Relaxed crystal structures

Ni3Sb2Se (Cmcm), relaxed in r2SCAN+rVV10:
{"group": "Cmcm", "cell": {"a": 11.542, "b": 6.668, "c": 5.098}, "sites": [["Ni", "4a", 0, 0, 0], ["Ni", "8e", 0.3427, 0, 0], ["Se", "4c", 0, 0.3304, 0.25], ["Sb", "8g", 0.3292, 0.3378, 0.25]]}

Co4Ge3Sb6Se3 (R-3), relaxed in r2SCAN+rVV10:
{"group": "R-3", "cell": {"a": 12.322, "c": 15}, "sites": [["Co", "6c", 0, 0, 0.2611], ["Co", "18f", 0.1731, 0.3466, 0.0871], ["Sb", "18f", 0.835, 0.0031, 0.1681], ["Sb", "18f", 0.9432, 0.2211, 0.0573], ["Ge", "18f", 0.1506, 0.9979, 0.3493], ["Se", "18f", 0.0639, 0.7936, 0.436]]}

Ir4Ge3Sb6Se3 (R-3), relaxed in r2SCAN+rVV10:
{"group": "R-3", "cell": {"a": 12.746, "c": 15.527}, "sites": [["Ir", "6c", 0, 0, 0.2616], ["Ir", "18f", 0.1705, 0.3445, 0.0854], ["Sb", "18f", 0.8346, 0.009, 0.1671], ["Sb", "18f", 0.9383, 0.2183, 0.0614], ["Ge", "18f", 0.1508, 0.9927, 0.3506], ["Se", "18f", 0.0673, 0.7939, 0.4323]]}

Rh4Ge3Sb6Se3 (R-3), relaxed in r2SCAN+rVV10:
{"group": "R-3", "cell": {"a": 12.699, "c": 15.483}, "sites": [["Rh", "6c", 0, 0, 0.2611], ["Rh", "18f", 0.1707, 0.3444, 0.0854], ["Sb", "18f", 0.835, 0.008, 0.1672], ["Sb", "18f", 0.9389, 0.2188, 0.0609], ["Ge", "18f", 0.1524, 0.9909, 0.3482], ["Se", "18f", 0.0678, 0.7927, 0.4318]]}

Co3IrGe3Sb6Se3 (R-3), relaxed in r2SCAN+rVV10:
{"group": "R-3", "cell": {"a": 12.458, "c": 15.145}, "sites": [["Ir", "6c", 0, 0, 0.2612], ["Co", "18f", 0.173, 0.3459, 0.087], ["Sb", "18f", 0.8304, 0.0053, 0.1648], ["Sb", "18f", 0.9438, 0.2218, 0.0569], ["Ge", "18f", 0.1559, 0.9968, 0.3525], ["Se", "18f", 0.0647, 0.7937, 0.4365]]}

Co3IrGe3Sb6Se3 (R3), relaxed in r2SCAN+rVV10:
{"group": "R3", "cell": {"a": 12.417, "c": 7.525}, "sites": [["Ir", "3a", 0, 0, 0.484], ["Co", "9b", 0.8429, 0.6725, 0.1798], ["Ge", "9b", 0.1668, 0.9961, 0.3216], ["Se", "9b", 0.0657, 0.7918, 0.1309], ["Sb", "9b", 0.9419, 0.2247, 0.885], ["Sb", "9b", 0.8316, 0.0086, 0.6761]]}
